Relaxed structures: Pm-3m VTc(110) on Pnma BiF3(100)

5 cells of VTc(110) on 2 of BiF3(100), with [1-10] along [001]; the film is strained by +2.9% and −4.8% in the plane and +0.2% along its normal. The learned potential PET-MAD placed the film on the substrate, for up to three pairs of terminations. DFT then relaxed up to 6 Å on each side of the interface, with the rest of the substrate held and the rest of the film rigid, and the same atoms of each slab alone.

The interface (24 Bi, 72 F, 30 Tc and 30 V atoms), relaxed in r2SCAN+rVV10:
156
Lattice="4.3694 0 0 0 14.2922 0 0 0 46.08" pbc="T T F"
F 2.31 1.78 6.546
F 2.31 8.926 6.546
Bi 4.094 1.781 7.708
Bi 4.094 8.927 7.708
F 0.428 4.011 7.79
F 0.437 6.704 7.786
F 0.428 11.158 7.79
F 0.437 13.851 7.786
F 2.664 0.524 8.989
F 2.661 3.041 8.988
F 2.664 7.671 8.989
F 2.661 10.187 8.988
Bi 1.617 5.353 9.093
Bi 1.617 12.499 9.093
F 0.304 1.781 10.023
F 0.304 8.927 10.023
F 4.081 5.359 10.161
F 4.081 12.505 10.161
Bi 2.443 1.782 10.989
Bi 2.443 8.929 10.989
F 1.73 4.055 11.161
F 1.735 6.655 11.163
F 1.73 11.202 11.161
F 1.735 13.801 11.163
F 3.943 0.486 12.372
F 3.943 3.087 12.372
F 3.943 7.632 12.372
F 3.943 10.233 12.372
Bi 0.295 5.36 12.599
Bi 0.295 12.506 12.599
F 1.885 1.786 13.386
F 1.885 8.933 13.386
F 2.485 5.36 13.58
F 2.485 12.506 13.58
Bi 4.074 1.786 14.366
Bi 4.074 8.933 14.366
F 0.427 4.059 14.593
F 0.427 6.66 14.593
F 0.427 11.205 14.593
F 0.427 13.806 14.593
F 2.611 0.486 15.762
F 2.611 3.087 15.762
F 2.611 7.632 15.762
F 2.611 10.233 15.762
Bi 1.89 5.36 15.989
Bi 1.89 12.506 15.989
F 0.3 1.786 16.776
F 0.3 8.933 16.776
F 4.069 5.36 16.97
F 4.069 12.506 16.97
Bi 2.48 1.786 17.757
Bi 2.48 8.933 17.757
F 1.758 4.059 17.984
F 1.758 6.66 17.984
F 1.758 11.205 17.984
F 1.758 13.806 17.984
F 3.943 0.486 19.153
F 3.943 3.087 19.153
F 3.943 7.632 19.153
F 3.943 10.233 19.153
Bi 0.295 5.36 19.379
Bi 0.295 12.506 19.379
F 1.885 1.786 20.166
F 1.885 8.933 20.166
F 2.485 5.36 20.36
F 2.485 12.506 20.36
Bi 4.074 1.786 21.147
Bi 4.074 8.933 21.147
F 0.433 3.992 21.39
F 0.434 6.685 21.373
F 0.431 11.153 21.386
F 0.427 13.853 21.395
F 2.609 2.988 22.645
F 2.598 7.642 22.606
F 2.6 10.123 22.619
F 2.609 0.543 22.659
Bi 1.735 5.3 22.929
Bi 1.708 12.511 22.982
F 0.361 1.76 23.709
F 3.992 5.354 23.661
F 0.351 8.843 23.688
F 3.979 12.471 23.705
Bi 2.411 8.843 24.444
Bi 2.365 1.743 24.498
F 1.638 3.888 24.749
F 1.744 6.691 24.782
F 1.706 11.064 24.752
F 1.644 13.927 24.791
Bi 4.172 11.058 26.723
Bi 0.155 5.558 26.763
F 2.376 8.056 26.966
F 2.337 4.982 27.077
F 2.021 10.678 27.216
F 1.378 2.555 27.394
F 1.541 13.255 27.494
F 3.301 0.893 27.636
V 2.466 7.962 28.812
V 2.53 2.275 28.929
V 2.624 13.728 28.982
Tc 0.307 3.652 29.067
V 2.523 5.157 29.086
Tc 0.298 12.385 29.102
Tc 0.308 9.408 29.192
V 2.532 10.79 29.188
Tc 0.391 0.873 29.347
Tc 0.325 6.618 29.259
Tc 2.538 3.717 31.146
Tc 2.547 0.861 31.221
V 0.357 2.299 31.226
V 0.344 5.147 31.204
Tc 2.527 6.574 31.234
Tc 2.537 9.414 31.21
V 0.347 10.866 31.183
Tc 2.539 12.29 31.178
V 0.349 8.016 31.275
V 0.364 13.735 31.252
V 2.54 2.289 33.339
Tc 0.355 3.725 33.342
V 2.54 5.137 33.325
Tc 0.357 9.438 33.347
V 2.541 10.861 33.328
Tc 0.358 12.29 33.346
Tc 0.36 0.864 33.356
Tc 0.355 6.577 33.358
V 2.538 7.996 33.361
V 2.544 13.712 33.352
Tc 2.543 0.863 35.477
V 0.358 2.292 35.477
Tc 2.543 3.721 35.477
V 0.358 5.151 35.477
Tc 2.543 6.58 35.477
V 0.358 8.009 35.477
Tc 2.543 9.438 35.477
V 0.358 10.868 35.477
Tc 2.543 12.297 35.477
V 0.358 13.726 35.477
Tc 0.357 0.862 37.581
V 2.541 2.293 37.595
Tc 0.357 3.721 37.581
V 2.541 5.152 37.595
Tc 0.357 6.579 37.581
V 2.541 8.01 37.595
Tc 0.357 9.437 37.581
V 2.541 10.868 37.595
Tc 0.357 12.296 37.581
V 2.541 13.727 37.595
Tc 2.543 0.862 39.608
Tc 2.543 3.72 39.608
Tc 2.543 6.579 39.608
Tc 2.543 9.437 39.608
Tc 2.543 12.296 39.608
V 0.358 2.289 39.654
V 0.358 5.147 39.654
V 0.358 8.006 39.654
V 0.358 10.864 39.654
V 0.358 13.723 39.654

The strained slab of Pm-3m VTc(110) alone (30 Tc and 30 V atoms), relaxed in r2SCAN+rVV10:
60
Lattice="4.3694 0 0 0 14.2922 0 0 0 24" pbc="T T F"
V 2.649 2.183 6.727
V 2.649 5.042 6.727
V 2.649 7.9 6.727
V 2.649 10.759 6.727
V 2.649 13.617 6.727
Tc 0.465 0.754 6.751
Tc 0.465 3.613 6.751
Tc 0.465 6.471 6.751
Tc 0.465 9.33 6.751
Tc 0.465 12.188 6.751
Tc 2.649 0.754 8.785
V 0.465 2.184 8.767
Tc 2.649 3.613 8.785
V 0.465 5.042 8.767
Tc 2.649 6.471 8.785
V 0.465 7.901 8.767
Tc 2.649 9.33 8.785
V 0.465 10.759 8.767
Tc 2.649 12.188 8.785
V 0.465 13.617 8.767
Tc 0.465 0.755 10.918
V 2.65 2.183 10.924
Tc 0.465 3.613 10.918
V 2.65 5.042 10.924
Tc 0.465 6.471 10.918
V 2.65 7.9 10.924
Tc 0.465 9.33 10.918
V 2.65 10.759 10.924
Tc 0.465 12.188 10.918
V 2.65 13.617 10.924
Tc 2.65 0.754 13.049
V 0.465 2.184 13.049
Tc 2.65 3.613 13.049
V 0.465 5.042 13.049
Tc 2.65 6.471 13.049
V 0.465 7.901 13.049
Tc 2.65 9.33 13.049
V 0.465 10.759 13.049
Tc 2.65 12.188 13.049
V 0.465 13.617 13.049
Tc 0.464 0.753 15.154
V 2.648 2.184 15.168
Tc 0.464 3.612 15.154
V 2.648 5.043 15.168
Tc 0.464 6.47 15.154
V 2.648 7.901 15.168
Tc 0.464 9.329 15.154
V 2.648 10.76 15.168
Tc 0.464 12.187 15.154
V 2.648 13.618 15.168
Tc 2.65 0.753 17.181
V 0.465 2.18 17.226
Tc 2.65 3.612 17.181
V 0.465 5.039 17.226
Tc 2.65 6.47 17.181
V 0.465 7.897 17.226
Tc 2.65 9.329 17.181
V 0.465 10.756 17.226
Tc 2.65 12.187 17.181
V 0.465 13.614 17.226

The interface (24 Bi, 72 F, 30 Tc and 30 V atoms), relaxed in r2SCAN+rVV10:
156
Lattice="4.3694 0 0 0 14.2922 0 0 0 46.08" pbc="T T F"
F 2.811 0.297 7.064
F 2.796 3.282 7.057
F 2.811 7.443 7.064
F 2.796 10.428 7.057
Bi 1.998 5.362 7.534
Bi 1.998 12.508 7.534
F 0.526 1.797 8.139
F 0.526 8.943 8.139
F 4.034 5.356 8.278
F 4.034 12.502 8.278
Bi 2.783 1.791 8.785
Bi 2.783 8.937 8.785
F 1.818 4.114 9.298
F 1.814 6.609 9.298
F 1.818 11.26 9.298
F 1.814 13.755 9.298
F 3.972 0.442 10.519
F 3.977 3.136 10.52
F 3.972 7.588 10.519
F 3.977 10.282 10.52
Bi 0.252 5.361 10.833
Bi 0.252 12.507 10.833
F 1.942 1.787 11.602
F 1.942 8.933 11.602
F 2.495 5.36 11.744
F 2.495 12.506 11.744
Bi 4.074 1.786 12.518
Bi 4.074 8.933 12.518
F 0.427 4.059 12.745
F 0.427 6.66 12.745
F 0.427 11.205 12.745
F 0.427 13.806 12.745
F 2.611 0.486 13.914
F 2.611 3.087 13.914
F 2.611 7.632 13.914
F 2.611 10.233 13.914
Bi 1.89 5.36 14.141
Bi 1.89 12.506 14.141
F 0.3 1.786 14.927
F 0.3 8.933 14.927
F 4.069 5.36 15.122
F 4.069 12.506 15.122
Bi 2.48 1.786 15.908
Bi 2.48 8.933 15.908
F 1.758 4.059 16.135
F 1.758 6.66 16.135
F 1.758 11.205 16.135
F 1.758 13.806 16.135
F 3.943 0.486 17.304
F 3.943 3.087 17.304
F 3.943 7.632 17.304
F 3.943 10.233 17.304
Bi 0.295 5.36 17.531
Bi 0.295 12.506 17.531
F 1.885 1.786 18.318
F 1.885 8.933 18.318
F 2.485 5.36 18.512
F 2.485 12.506 18.512
Bi 4.074 1.786 19.299
Bi 4.074 8.933 19.299
F 0.427 4.059 19.526
F 0.427 6.66 19.526
F 0.427 11.205 19.526
F 0.427 13.806 19.526
F 2.611 0.486 20.694
F 2.611 3.087 20.694
F 2.611 7.632 20.694
F 2.611 10.233 20.694
Bi 1.89 5.36 20.921
Bi 1.89 12.506 20.921
F 0.306 1.803 21.719
F 0.329 8.948 21.691
F 4.003 5.303 21.96
F 4.045 12.505 21.979
Bi 2.416 1.763 22.651
Bi 2.481 8.954 22.707
F 1.707 11.199 22.844
F 1.718 13.854 22.843
F 1.656 4.045 22.89
F 1.649 6.617 22.861
F 3.892 0.391 24.036
F 3.829 7.476 23.962
F 3.834 10.38 24.061
F 3.842 3.175 24.229
Bi 0.302 5.416 24.262
Bi 0.345 12.402 24.334
F 1.542 8.943 24.877
F 1.691 1.817 25.083
F 2.326 5.397 25.279
F 2.736 12.611 25.256
Bi 3.783 1.604 26.007
Bi 3.296 8.791 26.306
F 0.804 11.375 26.529
F 0.803 13.971 26.528
F 0.328 6.431 26.846
F 0.556 3.966 27.112
V 1.358 5.606 28.296
V 1.143 11.244 28.33
V 1.181 14.195 28.39
V 1.279 2.758 28.601
Tc 3.335 6.944 28.56
Tc 3.341 1.303 28.703
Tc 3.368 4.139 28.703
V 1.232 8.472 28.685
Tc 3.36 9.888 28.724
Tc 3.273 12.712 28.683
Tc 1.208 6.992 30.635
Tc 1.161 12.729 30.648
Tc 1.185 1.285 30.692
V 3.401 2.723 30.712
Tc 1.216 4.157 30.668
V 3.393 5.568 30.664
V 3.386 8.417 30.695
Tc 1.185 9.872 30.709
V 3.361 11.311 30.691
V 3.355 14.139 30.671
Tc 3.37 1.287 32.828
V 1.192 2.718 32.815
Tc 3.383 4.15 32.814
V 1.195 5.583 32.806
Tc 3.38 7.004 32.81
V 1.191 8.434 32.809
Tc 3.374 9.865 32.825
V 1.181 11.297 32.805
Tc 3.362 12.725 32.816
V 1.179 14.153 32.794
Tc 1.187 1.29 34.945
V 3.371 2.72 34.945
Tc 1.187 4.149 34.945
V 3.371 5.578 34.945
Tc 1.187 7.007 34.945
V 3.371 8.437 34.945
Tc 1.187 9.866 34.945
V 3.371 11.295 34.945
Tc 1.187 12.724 34.945
V 3.371 14.154 34.945
Tc 3.371 1.29 37.049
Tc 3.371 4.148 37.049
Tc 3.371 7.006 37.049
Tc 3.371 9.865 37.049
Tc 3.371 12.723 37.049
V 1.185 2.721 37.063
V 1.185 5.579 37.063
V 1.185 8.438 37.063
V 1.185 11.296 37.063
V 1.185 14.154 37.063
Tc 1.187 1.29 39.077
V 3.372 2.717 39.122
Tc 1.187 4.148 39.077
V 3.372 5.575 39.122
Tc 1.187 7.006 39.077
V 3.372 8.434 39.122
Tc 1.187 9.865 39.077
V 3.372 11.292 39.122
Tc 1.187 12.723 39.077
V 3.372 14.15 39.122
